Relaxed structures from a DFT study of these cases:
- a 2-atom Sb cluster on Si(111), with one CH3 on each top Si atom
- a single Sb adatom on Si(111), with one CH3 on each top Si atom
- a 3-atom Sb cluster on Si(111), with one CH3 on each top Si atom
- a 4-atom Sb cluster on Si(111), with one CH3 on each top Si atom
- a 5-atom Sb cluster on Si(111), with one CH3 on each top Si atom
- a 6-atom Sb cluster on Si(111), with one CH3 on each top Si atom

They can include metastable forms and reference structures, such as a clean host or a free molecule. Learned potentials proposed many of the starting structures, and made any amorphous part.

A slab (C9H36Sb5Si54, net moment 1 μB), relaxed in r2SCAN+rVV10 with the first 27 atoms held:
104
Lattice="11.531 0 0 -5.7655 9.9861 0 0 0 29.4" pbc="T T F"
H 1.919 1.111 2
H 5.762 1.111 2
H 9.606 1.111 2
H -0.003 4.44 2
H 3.841 4.44 2
H 7.684 4.44 2
H -1.925 7.769 2
H 1.919 7.769 2
H 5.762 7.769 2
Si 1.919 1.111 3.496
Si 5.762 1.111 3.496
Si 9.606 1.111 3.496
Si -0.003 4.44 3.496
Si 3.841 4.44 3.496
Si 7.684 4.44 3.496
Si -1.925 7.769 3.496
Si 1.919 7.769 3.496
Si 5.762 7.769 3.496
Si 3.841 0.002 4.28
Si 7.684 0.002 4.28
Si 11.528 0.002 4.28
Si 1.919 3.33 4.28
Si 5.762 3.33 4.28
Si 9.606 3.33 4.28
Si -0.003 6.659 4.28
Si 3.841 6.659 4.28
Si 7.684 6.659 4.28
Si 3.84 0.002 6.629
Si 7.683 0.001 6.627
Si 11.527 0.002 6.629
Si 1.918 3.331 6.629
Si 5.761 3.33 6.628
Si 9.606 3.33 6.628
Si -0.002 6.659 6.628
Si 3.838 6.66 6.628
Si 7.684 6.66 6.629
Si -0.003 2.222 7.414
Si 3.839 2.222 7.414
Si 7.683 2.219 7.407
Si 1.918 5.549 7.416
Si -1.924 5.551 7.408
Si 5.76 5.551 7.409
Si -3.848 8.879 7.413
Si -0.004 8.878 7.412
Si 3.839 8.878 7.412
Si -0.002 2.223 9.764
Si 3.838 2.222 9.764
Si 7.683 2.219 9.755
Si 1.918 5.549 9.769
Si -1.923 5.551 9.756
Si 5.758 5.552 9.756
Si -3.848 8.879 9.764
Si -0.004 8.877 9.762
Si 3.839 8.879 9.762
Si 5.76 1.111 10.546
Si 9.606 1.113 10.547
Si 7.682 4.441 10.527
Si -1.926 7.768 10.55
Si 5.76 7.769 10.55
Si 1.917 1.111 10.556
Si -0.006 4.441 10.557
Si 3.841 4.441 10.557
Si 1.917 7.77 10.555
C 7.686 4.441 12.428
C 1.915 1.11 12.462
C 5.758 1.119 12.451
C 9.598 1.113 12.453
C -0.013 4.441 12.465
C 3.848 4.443 12.464
C -1.926 7.763 12.456
C 1.913 7.771 12.461
C 5.756 7.766 12.455
H 6.402 0.332 12.849
H 4.753 0.962 12.845
H 8.584 0.976 12.832
H 6.122 2.075 12.832
H 9.979 2.057 12.848
H 8.318 3.641 12.819
H 6.681 4.298 12.829
H 8.067 5.386 12.822
H -1.318 6.944 12.845
H 6.383 6.96 12.845
H -2.937 7.641 12.847
H 0.9 7.643 12.848
H 4.747 7.625 12.845
H 2.519 0.29 12.854
H 10.217 0.307 12.851
H 0.902 0.995 12.851
H 2.321 2.044 12.855
H 0.589 3.62 12.859
H 4.463 3.63 12.855
H -1.028 4.329 12.853
H 2.838 4.319 12.861
H 0.395 5.374 12.857
H 4.249 5.382 12.852
H 2.528 6.96 12.854
H -1.525 8.698 12.852
H 2.306 8.711 12.854
H 6.142 8.707 12.851
Sb 7.665 2.329 15.749
Sb 7.669 6.43 15.854
Sb 5.779 4.386 16.398
Sb -2.011 4.38 16.497
Sb 7.598 3.337 18.363

A slab (C9H36Sb5Si54, net moment 0.6 μB), relaxed in PBEsol with the first 27 atoms held:
104
Lattice="11.531 0 0 -5.7655 9.9861 0 0 0 29.4" pbc="T T F"
H 1.919 1.111 2
H 5.762 1.111 2
H 9.606 1.111 2
H -0.003 4.44 2
H 3.841 4.44 2
H 7.684 4.44 2
H -1.925 7.769 2
H 1.919 7.769 2
H 5.762 7.769 2
Si 1.919 1.111 3.496
Si 5.762 1.111 3.496
Si 9.606 1.111 3.496
Si -0.003 4.44 3.496
Si 3.841 4.44 3.496
Si 7.684 4.44 3.496
Si -1.925 7.769 3.496
Si 1.919 7.769 3.496
Si 5.762 7.769 3.496
Si 3.841 0.002 4.28
Si 7.684 0.002 4.28
Si 11.528 0.002 4.28
Si 1.919 3.33 4.28
Si 5.762 3.33 4.28
Si 9.606 3.33 4.28
Si -0.003 6.659 4.28
Si 3.841 6.659 4.28
Si 7.684 6.659 4.28
Si 3.84 0.002 6.624
Si 7.684 0.002 6.624
Si 11.528 0.003 6.624
Si 1.918 3.331 6.624
Si 5.761 3.33 6.623
Si 9.605 3.33 6.624
Si -0.003 6.66 6.624
Si 3.84 6.66 6.623
Si 7.684 6.66 6.624
Si -0.003 2.222 7.414
Si 3.839 2.221 7.415
Si 7.683 2.221 7.413
Si -1.925 5.55 7.413
Si 5.762 5.55 7.413
Si 1.919 5.55 7.414
Si -3.847 8.879 7.414
Si -0.003 8.878 7.414
Si 3.84 8.879 7.414
Si -0.006 2.222 9.757
Si 3.839 2.22 9.759
Si 7.682 2.222 9.756
Si -1.924 5.549 9.756
Si 1.918 5.552 9.758
Si 5.762 5.551 9.757
Si -3.848 8.88 9.758
Si -0.002 8.88 9.758
Si 3.84 8.883 9.757
Si 1.915 1.112 10.559
Si 5.762 1.112 10.559
Si 9.603 1.115 10.56
Si -0.003 4.44 10.559
Si 3.84 4.44 10.555
Si 7.684 4.441 10.554
Si -1.925 7.769 10.555
Si 1.92 7.772 10.559
Si 5.76 7.771 10.556
C 1.915 1.11 12.457
C 5.756 1.11 12.455
C 9.606 1.111 12.452
C -0.001 4.442 12.456
C 3.839 4.441 12.454
C 7.687 4.438 12.45
C -1.926 7.766 12.454
C 1.919 7.77 12.457
C 5.76 7.768 12.454
H 10.253 0.313 12.85
H 4.741 0.941 12.847
H 2.826 4.267 12.847
H 0.385 5.395 12.85
H 4.195 5.405 12.848
H -1.282 6.964 12.848
H 6.408 6.971 12.85
H -2.941 7.606 12.847
H 2.556 0.307 12.851
H 6.41 0.323 12.863
H 8.597 0.945 12.863
H 0.901 0.959 12.862
H 2.29 2.066 12.855
H 6.115 2.069 12.863
H 9.975 2.064 12.865
H 0.627 3.632 12.859
H 8.328 3.635 12.85
H 4.495 3.651 12.852
H -1.015 4.298 12.864
H 6.675 4.279 12.854
H 8.064 5.391 12.852
H 2.558 6.965 12.851
H 0.903 7.617 12.853
H 4.746 7.609 12.853
H -1.555 8.723 12.851
H 2.294 8.723 12.864
H 6.121 8.728 12.856
Sb 7.309 2.46 16.156
Sb -1.809 3.726 16.203
Sb 4.586 9.5 16.164
Sb 0.125 1.884 16.341
Sb 1.905 9.798 16.324

A slab (C9H36Sb5Si54, net moment 0.6 μB), relaxed in rev-vdW-DF2 with the first 27 atoms held:
104
Lattice="11.531 0 0 -5.7655 9.9861 0 0 0 29.4" pbc="T T F"
H 1.919 1.111 2
H 5.762 1.111 2
H 9.606 1.111 2
H -0.003 4.44 2
H 3.841 4.44 2
H 7.684 4.44 2
H -1.925 7.769 2
H 1.919 7.769 2
H 5.762 7.769 2
Si 1.919 1.111 3.496
Si 5.762 1.111 3.496
Si 9.606 1.111 3.496
Si -0.003 4.44 3.496
Si 3.841 4.44 3.496
Si 7.684 4.44 3.496
Si -1.925 7.769 3.496
Si 1.919 7.769 3.496
Si 5.762 7.769 3.496
Si 3.841 0.002 4.28
Si 7.684 0.002 4.28
Si 11.528 0.002 4.28
Si 1.919 3.33 4.28
Si 5.762 3.33 4.28
Si 9.606 3.33 4.28
Si -0.003 6.659 4.28
Si 3.841 6.659 4.28
Si 7.684 6.659 4.28
Si 3.84 0.002 6.636
Si 7.684 0.001 6.635
Si 11.528 0.002 6.636
Si 1.919 3.331 6.634
Si 5.761 3.331 6.635
Si 9.606 3.331 6.635
Si -0.002 6.659 6.635
Si 3.841 6.66 6.634
Si 7.684 6.659 6.636
Si -0.002 2.221 7.434
Si 3.839 2.222 7.436
Si 7.682 2.221 7.432
Si 5.761 5.55 7.436
Si -1.925 5.55 7.435
Si 1.92 5.55 7.436
Si -3.846 8.878 7.437
Si -0.003 8.877 7.436
Si 3.841 8.878 7.434
Si -0.003 2.222 9.786
Si 3.839 2.221 9.791
Si 7.681 2.222 9.784
Si -1.923 5.55 9.789
Si 1.921 5.551 9.791
Si 5.761 5.551 9.791
Si -3.846 8.878 9.793
Si -0.003 8.877 9.791
Si 3.841 8.881 9.788
Si 1.917 1.111 10.595
Si 5.761 1.111 10.589
Si 9.604 1.115 10.585
Si -0.001 4.441 10.591
Si 3.841 4.439 10.598
Si 7.684 4.441 10.587
Si -1.924 7.768 10.598
Si 1.92 7.77 10.595
Si 5.761 7.77 10.593
C 1.911 1.109 12.505
C 5.759 1.111 12.496
C 9.604 1.114 12.487
C -0.002 4.44 12.498
C 3.839 4.438 12.509
C 7.689 4.433 12.495
C -1.923 7.764 12.509
C 1.922 7.774 12.505
C 5.761 7.769 12.503
H 2.539 0.299 12.903
H 6.404 0.317 12.899
H 10.243 0.31 12.882
H 0.895 0.969 12.9
H 4.746 0.954 12.894
H 8.594 0.96 12.893
H 2.295 2.058 12.906
H 6.13 2.065 12.897
H 9.983 2.063 12.895
H 0.614 3.622 12.901
H 4.483 3.64 12.907
H 8.318 3.62 12.885
H -1.018 4.308 12.897
H 2.825 4.278 12.903
H 6.675 4.289 12.897
H 0.393 5.385 12.898
H 4.208 5.395 12.906
H 8.078 5.379 12.9
H -1.289 6.958 12.904
H 2.55 6.965 12.904
H 6.397 6.967 12.902
H -2.938 7.616 12.904
H 0.907 7.638 12.904
H 4.747 7.621 12.9
H -1.543 8.716 12.907
H 2.31 8.724 12.902
H 6.134 8.724 12.901
Sb 7.233 2.52 16.173
Sb -1.834 3.802 16.208
Sb 4.585 9.469 16.178
Sb 0.097 1.92 16.3
Sb 1.87 9.835 16.297

A slab (C9H36Sb5Si54, net moment 1 μB), relaxed in PBEsol with the first 27 atoms held:
104
Lattice="11.531 0 0 -5.7655 9.9861 0 0 0 29.4" pbc="T T F"
H 1.919 1.111 2
H 5.762 1.111 2
H 9.606 1.111 2
H -0.003 4.44 2
H 3.841 4.44 2
H 7.684 4.44 2
H -1.925 7.769 2
H 1.919 7.769 2
H 5.762 7.769 2
Si 1.919 1.111 3.496
Si 5.762 1.111 3.496
Si 9.606 1.111 3.496
Si -0.003 4.44 3.496
Si 3.841 4.44 3.496
Si 7.684 4.44 3.496
Si -1.925 7.769 3.496
Si 1.919 7.769 3.496
Si 5.762 7.769 3.496
Si 3.841 0.002 4.28
Si 7.684 0.002 4.28
Si 11.528 0.002 4.28
Si 1.919 3.33 4.28
Si 5.762 3.33 4.28
Si 9.606 3.33 4.28
Si -0.003 6.659 4.28
Si 3.841 6.659 4.28
Si 7.684 6.659 4.28
Si 3.84 0.002 6.626
Si 7.684 0.001 6.624
Si 11.528 0.002 6.626
Si 1.918 3.33 6.625
Si 5.762 3.33 6.625
Si 9.606 3.33 6.625
Si -0.002 6.659 6.624
Si 3.839 6.659 6.625
Si 7.684 6.659 6.625
Si -0.003 2.221 7.406
Si 3.84 2.221 7.407
Si 7.684 2.219 7.402
Si 1.919 5.549 7.408
Si -1.923 5.55 7.402
Si 5.761 5.55 7.403
Si -3.847 8.878 7.407
Si -0.003 8.878 7.406
Si 3.84 8.878 7.406
Si 7.684 2.219 9.747
Si -1.924 5.55 9.748
Si 5.76 5.551 9.748
Si -0.002 2.222 9.754
Si 3.84 2.221 9.754
Si 1.919 5.549 9.757
Si -3.847 8.878 9.754
Si -0.004 8.877 9.753
Si 3.841 8.878 9.753
Si 1.919 1.111 10.542
Si 5.762 1.111 10.537
Si 9.606 1.112 10.538
Si -0.005 4.44 10.544
Si 3.842 4.44 10.543
Si 7.684 4.441 10.525
Si -1.925 7.767 10.541
Si 1.919 7.769 10.541
Si 5.762 7.768 10.541
C 1.918 1.11 12.448
C 5.761 1.116 12.443
C 9.599 1.113 12.444
C 7.686 4.439 12.425
C -1.923 7.762 12.446
C 1.915 7.771 12.447
C 5.758 7.767 12.446
C -0.01 4.44 12.451
C 3.848 4.443 12.45
H 2.559 0.306 12.841
H 6.439 0.343 12.84
H 10.255 0.323 12.842
H 4.751 0.922 12.837
H 8.581 0.937 12.829
H 0.9 0.955 12.839
H 2.291 2.068 12.842
H 6.095 2.094 12.83
H 9.949 2.08 12.84
H 0.63 3.635 12.845
H 4.5 3.647 12.844
H 8.352 3.655 12.822
H -1.029 4.288 12.842
H 2.833 4.28 12.847
H 6.676 4.256 12.828
H 0.366 5.398 12.844
H 4.216 5.406 12.838
H 8.031 5.406 12.829
H -1.276 6.959 12.835
H 2.567 6.975 12.841
H 6.42 6.98 12.846
H -2.937 7.597 12.846
H 0.898 7.603 12.836
H 4.743 7.589 12.836
H -1.554 8.721 12.843
H 2.277 8.734 12.841
H 6.111 8.733 12.842
Sb 7.664 2.344 15.813
Sb 7.667 6.42 15.902
Sb 5.781 4.395 16.483
Sb -2.017 4.39 16.582
Sb 7.596 3.334 18.435

A slab (C9H36Sb5Si54, net moment 1 μB), relaxed in rev-vdW-DF2 with the first 27 atoms held:
104
Lattice="11.531 0 0 -5.7655 9.9861 0 0 0 29.4" pbc="T T F"
H 1.919 1.111 2
H 5.762 1.111 2
H 9.606 1.111 2
H -0.003 4.44 2
H 3.841 4.44 2
H 7.684 4.44 2
H -1.925 7.769 2
H 1.919 7.769 2
H 5.762 7.769 2
Si 1.919 1.111 3.496
Si 5.762 1.111 3.496
Si 9.606 1.111 3.496
Si -0.003 4.44 3.496
Si 3.841 4.44 3.496
Si 7.684 4.44 3.496
Si -1.925 7.769 3.496
Si 1.919 7.769 3.496
Si 5.762 7.769 3.496
Si 3.841 0.002 4.28
Si 7.684 0.002 4.28
Si 11.528 0.002 4.28
Si 1.919 3.33 4.28
Si 5.762 3.33 4.28
Si 9.606 3.33 4.28
Si -0.003 6.659 4.28
Si 3.841 6.659 4.28
Si 7.684 6.659 4.28
Si 3.84 0.002 6.637
Si 7.684 0 6.635
Si 11.528 0.002 6.637
Si 1.919 3.331 6.637
Si 5.762 3.33 6.636
Si 9.607 3.33 6.636
Si -0.001 6.659 6.635
Si 3.839 6.659 6.636
Si 7.684 6.659 6.636
Si -0.002 2.221 7.43
Si 3.84 2.221 7.43
Si 7.684 2.219 7.424
Si 1.919 5.549 7.433
Si -1.923 5.55 7.425
Si 5.76 5.55 7.425
Si -3.847 8.878 7.43
Si -0.003 8.878 7.428
Si 3.84 8.878 7.428
Si -0.001 2.222 9.788
Si 3.839 2.221 9.787
Si 7.684 2.218 9.778
Si -1.922 5.55 9.779
Si 1.919 5.548 9.792
Si 5.759 5.551 9.78
Si -3.846 8.878 9.787
Si -0.003 8.876 9.785
Si 3.84 8.877 9.785
Si 1.919 1.11 10.585
Si 5.762 1.11 10.575
Si 9.607 1.111 10.575
Si -0.005 4.44 10.586
Si 3.842 4.44 10.585
Si 7.684 4.44 10.559
Si -1.925 7.767 10.579
Si 1.919 7.769 10.584
Si 5.762 7.768 10.579
C 1.919 1.109 12.502
C 5.76 1.116 12.49
C 9.602 1.112 12.492
C -0.012 4.439 12.503
C 3.849 4.442 12.503
C 7.686 4.438 12.468
C -1.922 7.762 12.494
C 1.916 7.771 12.501
C 5.758 7.766 12.494
H 2.547 0.297 12.896
H 6.422 0.333 12.889
H 10.245 0.314 12.891
H 4.75 0.94 12.887
H 0.902 0.97 12.895
H 8.585 0.95 12.876
H 2.307 2.06 12.896
H 6.109 2.085 12.876
H 9.966 2.071 12.888
H 0.614 3.627 12.9
H 4.487 3.637 12.896
H 8.339 3.646 12.862
H -1.031 4.302 12.894
H 2.835 4.295 12.901
H 6.675 4.27 12.868
H 0.377 5.389 12.899
H 4.232 5.397 12.893
H 8.046 5.398 12.868
H -1.289 6.951 12.885
H 2.553 6.967 12.896
H 6.403 6.968 12.889
H -2.937 7.615 12.89
H 0.899 7.62 12.892
H 4.743 7.605 12.886
H -1.539 8.712 12.893
H 2.292 8.726 12.895
H 6.127 8.722 12.891
Sb 7.668 2.336 15.844
Sb 7.671 6.466 15.953
Sb 5.765 4.411 16.503
Sb -1.99 4.406 16.597
Sb 7.604 3.352 18.48

A slab (C9H36Sb6Si54, net moment 2 μB), relaxed in r2SCAN+rVV10 with the first 27 atoms held:
105
Lattice="11.531 0 0 -5.7655 9.9861 0 0 0 29.4" pbc="T T F"
H 1.919 1.111 2
H 5.762 1.111 2
H 9.606 1.111 2
H -0.003 4.44 2
H 3.841 4.44 2
H 7.684 4.44 2
H -1.925 7.769 2
H 1.919 7.769 2
H 5.762 7.769 2
Si 1.919 1.111 3.496
Si 5.762 1.111 3.496
Si 9.606 1.111 3.496
Si -0.003 4.44 3.496
Si 3.841 4.44 3.496
Si 7.684 4.44 3.496
Si -1.925 7.769 3.496
Si 1.919 7.769 3.496
Si 5.762 7.769 3.496
Si 3.841 0.002 4.28
Si 7.684 0.002 4.28
Si 11.528 0.002 4.28
Si 1.919 3.33 4.28
Si 5.762 3.33 4.28
Si 9.606 3.33 4.28
Si -0.003 6.659 4.28
Si 3.841 6.659 4.28
Si 7.684 6.659 4.28
Si 3.837 0.003 6.632
Si 7.681 0.004 6.633
Si 11.525 0.004 6.633
Si 1.916 3.331 6.632
Si 5.76 3.332 6.632
Si 9.603 3.332 6.633
Si -0.006 6.659 6.633
Si 3.838 6.66 6.633
Si 7.682 6.661 6.633
Si -0.009 2.225 7.427
Si 3.836 2.224 7.424
Si 7.679 2.224 7.427
Si -1.93 5.552 7.429
Si 1.914 5.551 7.426
Si 5.757 5.552 7.426
Si -3.852 8.881 7.427
Si -0.009 8.879 7.424
Si 3.835 8.882 7.424
Si -0.009 2.229 9.78
Si 3.838 2.227 9.774
Si 7.678 2.225 9.779
Si -1.931 5.556 9.783
Si 1.914 5.552 9.779
Si 5.757 5.553 9.778
Si -3.852 8.885 9.781
Si -0.009 8.88 9.775
Si 3.834 8.885 9.776
Si 1.913 1.122 10.571
Si 5.754 1.112 10.571
Si 9.599 1.119 10.576
Si -0.011 4.448 10.583
Si 3.833 4.445 10.578
Si 7.676 4.445 10.578
Si -1.933 7.776 10.581
Si 1.911 7.772 10.569
Si 5.752 7.774 10.57
C 1.916 1.123 12.477
C 5.746 1.111 12.472
C 9.588 1.117 12.481
C -0.016 4.447 12.489
C 3.834 4.439 12.485
C 7.665 4.442 12.484
C -1.939 7.778 12.488
C 1.904 7.769 12.474
C 5.743 7.784 12.477
H 6.144 8.729 12.849
H 2.527 0.303 12.861
H 6.364 0.305 12.873
H 10.213 0.314 12.879
H 0.904 1.004 12.87
H 4.736 0.983 12.868
H 8.576 0.973 12.864
H 2.324 2.055 12.873
H 6.136 2.051 12.864
H 9.963 2.062 12.878
H 0.606 3.641 12.881
H 4.444 3.618 12.869
H 8.276 3.627 12.876
H -1.027 4.311 12.878
H 2.823 4.318 12.878
H 6.652 4.312 12.87
H 0.369 5.391 12.88
H 4.239 5.373 12.879
H 8.059 5.379 12.883
H 2.501 6.946 12.871
H -1.334 6.96 12.883
H 6.357 6.975 12.878
H -2.953 7.664 12.877
H 0.887 7.665 12.859
H 4.731 7.67 12.872
H -1.534 8.713 12.881
H 2.31 8.702 12.869
Sb -4.329 9.223 15.859
Sb 8.072 0.017 16.089
Sb 7.207 2.61 16.136
Sb 4.535 2.722 16.248
Sb 0.237 8.308 16.162
Sb 3.958 0.076 16.565

A slab (C9H36Sb6Si54, net moment 2 μB), relaxed in r2SCAN+rVV10 with the first 27 atoms held:
105
Lattice="11.531 0 0 -5.7655 9.9861 0 0 0 29.4" pbc="T T F"
H 1.919 1.111 2
H 5.762 1.111 2
H 9.606 1.111 2
H -0.003 4.44 2
H 3.841 4.44 2
H 7.684 4.44 2
H -1.925 7.769 2
H 1.919 7.769 2
H 5.762 7.769 2
Si 1.919 1.111 3.496
Si 5.762 1.111 3.496
Si 9.606 1.111 3.496
Si -0.003 4.44 3.496
Si 3.841 4.44 3.496
Si 7.684 4.44 3.496
Si -1.925 7.769 3.496
Si 1.919 7.769 3.496
Si 5.762 7.769 3.496
Si 3.841 0.002 4.28
Si 7.684 0.002 4.28
Si 11.528 0.002 4.28
Si 1.919 3.33 4.28
Si 5.762 3.33 4.28
Si 9.606 3.33 4.28
Si -0.003 6.659 4.28
Si 3.841 6.659 4.28
Si 7.684 6.659 4.28
Si 3.839 0.002 6.632
Si 7.683 0.003 6.633
Si 11.526 0.004 6.634
Si 1.916 3.332 6.633
Si 5.76 3.332 6.633
Si 9.604 3.332 6.633
Si -3.847 6.662 6.632
Si -0.006 6.661 6.632
Si 3.838 6.662 6.633
Si -0.008 2.224 7.431
Si 3.836 2.222 7.424
Si 7.68 2.224 7.427
Si -1.929 5.552 7.43
Si 1.913 5.554 7.425
Si 5.76 5.554 7.421
Si -3.851 8.882 7.427
Si -0.007 8.881 7.428
Si 3.836 8.882 7.43
Si -0.008 2.227 9.785
Si 3.836 2.225 9.774
Si 7.68 2.224 9.78
Si -1.928 5.554 9.784
Si 1.915 5.558 9.777
Si 5.762 5.558 9.771
Si -3.851 8.886 9.78
Si -0.005 8.883 9.781
Si 3.837 8.886 9.784
Si 1.913 1.12 10.581
Si 5.754 1.117 10.576
Si 9.599 1.119 10.587
Si -0.006 4.448 10.582
Si 3.838 4.448 10.558
Si 7.674 4.444 10.575
Si -1.932 7.777 10.575
Si 1.914 7.775 10.584
Si 5.757 7.775 10.576
C 1.909 1.12 12.487
C 5.749 1.121 12.482
C 9.589 1.12 12.493
C -0.012 4.447 12.49
C 3.832 4.443 12.457
C 7.658 4.446 12.48
C -1.934 7.775 12.482
C 1.91 7.769 12.49
C 5.748 7.766 12.483
H 2.819 4.311 12.844
H 2.524 0.31 12.882
H 6.355 0.304 12.879
H 10.201 0.306 12.887
H 0.898 0.996 12.879
H 4.737 1.013 12.877
H 8.576 0.997 12.88
H 2.306 2.06 12.876
H 6.155 2.059 12.866
H 9.986 2.059 12.885
H 0.598 3.632 12.887
H 4.444 3.632 12.857
H 8.268 3.633 12.88
H -1.028 4.324 12.872
H 6.646 4.332 12.875
H 0.385 5.385 12.884
H 4.22 5.379 12.864
H 8.06 5.386 12.867
H -1.305 6.968 12.863
H 2.521 6.951 12.879
H 6.362 6.952 12.876
H -2.943 7.629 12.874
H 0.899 7.646 12.883
H 4.734 7.631 12.864
H -1.551 8.717 12.879
H 2.312 8.704 12.885
H 6.137 8.704 12.883
Sb -2.076 5.621 15.846
Sb 3.448 2.866 16.123
Sb 2.829 5.539 16.148
Sb 6.093 2.516 16.254
Sb 5.05 7.018 16.29
Sb 6.914 5.073 16.761

A slab (C9H36Sb6Si54), relaxed in r2SCAN+rVV10 with the first 27 atoms held:
105
Lattice="11.531 0 0 -5.7655 9.9861 0 0 0 29.4" pbc="T T F"
H 1.919 1.111 2
H 5.762 1.111 2
H 9.606 1.111 2
H -0.003 4.44 2
H 3.841 4.44 2
H 7.684 4.44 2
H -1.925 7.769 2
H 1.919 7.769 2
H 5.762 7.769 2
Si 1.919 1.111 3.496
Si 5.762 1.111 3.496
Si 9.606 1.111 3.496
Si -0.003 4.44 3.496
Si 3.841 4.44 3.496
Si 7.684 4.44 3.496
Si -1.925 7.769 3.496
Si 1.919 7.769 3.496
Si 5.762 7.769 3.496
Si 3.841 0.002 4.28
Si 7.684 0.002 4.28
Si 11.528 0.002 4.28
Si 1.919 3.33 4.28
Si 5.762 3.33 4.28
Si 9.606 3.33 4.28
Si -0.003 6.659 4.28
Si 3.841 6.659 4.28
Si 7.684 6.659 4.28
Si 3.838 0.004 6.633
Si 7.681 0.002 6.631
Si 11.525 0.002 6.631
Si 1.917 3.332 6.632
Si 5.759 3.333 6.632
Si 9.603 3.332 6.631
Si -0.005 6.662 6.631
Si 3.838 6.662 6.63
Si 7.681 6.662 6.631
Si -0.007 2.222 7.422
Si 3.836 2.224 7.427
Si 7.678 2.223 7.421
Si -1.93 5.554 7.42
Si 1.915 5.553 7.423
Si 5.756 5.554 7.425
Si -3.852 8.882 7.427
Si -0.008 8.882 7.428
Si 3.835 8.881 7.428
Si -0.007 2.223 9.772
Si 3.836 2.227 9.78
Si 7.678 2.224 9.771
Si -1.927 5.559 9.769
Si 1.918 5.558 9.773
Si 5.756 5.558 9.776
Si -3.854 8.885 9.779
Si -0.007 8.886 9.781
Si 3.836 8.882 9.781
Si 1.912 1.119 10.578
Si 5.755 1.12 10.579
Si 9.597 1.119 10.568
Si -0.007 4.446 10.556
Si 3.833 4.447 10.577
Si 7.679 4.446 10.554
Si -1.934 7.777 10.572
Si 1.911 7.774 10.58
Si 5.755 7.775 10.582
C 1.903 1.116 12.483
C 5.754 1.118 12.485
C 9.591 1.129 12.474
C -0.01 4.436 12.459
C 3.827 4.443 12.483
C 7.662 4.439 12.457
C -1.937 7.766 12.478
C 1.905 7.766 12.486
C 5.748 7.774 12.488
H -1.025 4.311 12.845
H 6.643 4.298 12.825
H 2.51 0.299 12.878
H 6.386 0.318 12.874
H 10.222 0.333 12.872
H 0.888 0.994 12.868
H 4.745 0.97 12.876
H 8.583 0.991 12.87
H 2.299 2.053 12.881
H 6.13 2.065 12.878
H 9.971 2.08 12.854
H 0.598 3.62 12.852
H 4.434 3.624 12.873
H 8.283 3.638 12.861
H 2.816 4.324 12.877
H 0.386 5.371 12.86
H 4.233 5.376 12.879
H 8.031 5.386 12.857
H -1.307 6.958 12.858
H 2.517 6.95 12.875
H 6.375 6.973 12.884
H -2.945 7.617 12.871
H 0.893 7.643 12.874
H 4.739 7.63 12.877
H -1.555 8.707 12.877
H 2.304 8.703 12.88
H 6.126 8.719 12.882
Sb -1.779 5.338 15.724
Sb 6.109 4.345 15.94
Sb -0.376 1.828 15.954
Sb 0.792 4.139 16.583
Sb 7.253 6.664 16.579
Sb 8.667 3.158 16.842

A slab (C9H36Sb6Si54, net moment 1.9 μB), relaxed in r2SCAN+rVV10 with the first 27 atoms held:
105
Lattice="11.531 0 0 -5.7655 9.9861 0 0 0 29.4" pbc="T T F"
H 1.919 1.111 2
H 5.762 1.111 2
H 9.606 1.111 2
H -0.003 4.44 2
H 3.841 4.44 2
H 7.684 4.44 2
H -1.925 7.769 2
H 1.919 7.769 2
H 5.762 7.769 2
Si 1.919 1.111 3.496
Si 5.762 1.111 3.496
Si 9.606 1.111 3.496
Si -0.003 4.44 3.496
Si 3.841 4.44 3.496
Si 7.684 4.44 3.496
Si -1.925 7.769 3.496
Si 1.919 7.769 3.496
Si 5.762 7.769 3.496
Si 3.841 0.002 4.28
Si 7.684 0.002 4.28
Si 11.528 0.002 4.28
Si 1.919 3.33 4.28
Si 5.762 3.33 4.28
Si 9.606 3.33 4.28
Si -0.003 6.659 4.28
Si 3.841 6.659 4.28
Si 7.684 6.659 4.28
Si -0.002 0.002 6.626
Si 3.842 0.001 6.626
Si 7.685 0.001 6.626
Si -1.924 3.33 6.626
Si 1.92 3.329 6.625
Si 5.764 3.33 6.626
Si -3.845 6.659 6.627
Si -0.002 6.657 6.626
Si 3.842 6.658 6.626
Si -0.001 2.221 7.411
Si 3.843 2.22 7.408
Si 7.687 2.22 7.411
Si -1.923 5.548 7.413
Si 1.921 5.547 7.41
Si 5.765 5.549 7.41
Si -3.845 8.878 7.411
Si -0.002 8.876 7.409
Si 3.843 8.878 7.409
Si -0.001 2.221 9.759
Si 3.845 2.219 9.754
Si 7.687 2.218 9.757
Si -1.923 5.548 9.762
Si 1.921 5.545 9.758
Si 5.765 5.546 9.758
Si -3.844 8.877 9.758
Si -0.001 8.873 9.754
Si 3.843 8.878 9.755
Si 1.923 1.112 10.544
Si 5.766 1.105 10.543
Si 9.61 1.11 10.548
Si 3.844 4.436 10.548
Si 1.923 7.765 10.541
Si 5.764 7.766 10.544
Si 0 4.439 10.554
Si 7.687 4.437 10.55
Si -1.922 7.767 10.551
C 1.928 1.113 12.45
C 5.761 1.105 12.443
C 1.919 7.765 12.445
C 9.604 1.109 12.453
C -0.001 4.44 12.46
C 3.85 4.432 12.454
C 7.681 4.435 12.456
C -1.924 7.772 12.457
C 5.761 7.776 12.45
H 2.534 0.292 12.838
H 6.372 0.295 12.845
H 0.915 0.998 12.843
H 4.75 0.985 12.837
H 8.591 0.977 12.839
H 2.338 2.045 12.846
H 6.158 2.043 12.837
H 4.457 3.61 12.839
H 8.289 3.618 12.849
H 6.669 4.31 12.845
H 4.259 5.365 12.848
H 2.518 6.943 12.843
H 6.373 6.965 12.85
H -2.937 7.663 12.85
H 0.904 7.659 12.833
H 4.749 7.664 12.846
H -1.514 8.706 12.848
H 2.324 8.698 12.841
H 6.166 8.718 12.826
H 10.219 0.299 12.851
H 9.991 2.049 12.85
H 0.616 3.629 12.852
H -1.012 4.312 12.851
H 2.839 4.315 12.85
H 0.393 5.38 12.851
H 8.081 5.371 12.853
H -1.321 6.953 12.854
Sb -4.379 9.237 15.923
Sb 8.051 0.072 16.103
Sb 7.179 2.652 16.147
Sb 0.226 8.341 16.11
Sb 4.501 2.771 16.191
Sb 3.944 0.12 16.344
